Relaxed surfaces of N4Ta9Sn3 (P63/mcm)

Miller indices refer to the conventional cell with roughly a = 5.3 Å, c = 40.2 Å. A slab's termination, or an adsorbate's site, needn't be the most stable one. Unless it was free, the lattice is the bulk crystal's, which may come from another functional.

A (0001) slab (16 N, 12 Sn and 36 Ta atoms), relaxed in PBEsol:
64
Lattice="5.2944 0 0 -2.6472 4.5851 0 0 0 52.8203" pbc="T T F"
Sn 3.52 0 7.463
Sn 0.887 1.536 7.463
Sn -1.76 3.049 7.463
Ta 1.742 0 9.986
Ta -0.871 1.508 9.986
Ta 1.776 3.077 9.986
N 2.647 1.528 11.208
N 0 3.057 11.208
Ta 3.532 0 12.437
Ta 0.881 1.526 12.437
Ta -1.766 3.059 12.437
N 0 0 13.638
Ta 1.765 0 14.854
Ta -0.882 1.528 14.854
Ta 1.765 3.057 14.854
N 2.647 1.528 16.091
N 0 3.057 16.091
Ta 3.53 0 17.33
Ta 0.882 1.528 17.33
Ta -1.765 3.057 17.33
N 0 0 18.542
Ta 1.758 0 19.746
Ta -0.879 1.522 19.746
Ta 1.768 3.063 19.746
N 2.647 1.528 20.966
N 0 3.057 20.966
Ta 3.543 0 22.19
Ta 0.876 1.516 22.19
Ta -1.772 3.069 22.19
Sn 1.777 0 24.698
Sn -0.888 1.539 24.698
Sn 1.759 3.046 24.698
Sn 1.777 0 28.123
Sn -0.888 1.539 28.123
Sn 1.759 3.046 28.123
Ta 3.543 0 30.63
Ta 0.876 1.516 30.63
Ta -1.772 3.069 30.63
N 2.647 1.528 31.854
N 0 3.057 31.854
Ta 1.758 0 33.074
Ta -0.879 1.522 33.074
Ta 1.768 3.063 33.074
N 0 0 34.278
Ta 3.53 0 35.49
Ta 0.882 1.528 35.49
Ta -1.765 3.057 35.49
N 2.647 1.528 36.729
N 0 3.057 36.729
Ta 1.765 0 37.966
Ta -0.882 1.528 37.966
Ta 1.765 3.057 37.966
N 0 0 39.182
Ta 3.532 0 40.384
Ta 0.881 1.526 40.384
Ta -1.766 3.059 40.384
N 2.647 1.528 41.612
N 0 3.057 41.612
Ta 1.742 0 42.834
Ta -0.871 1.508 42.834
Ta 1.776 3.077 42.834
Sn 3.52 0 45.358
Sn 0.887 1.536 45.358
Sn -1.76 3.049 45.358
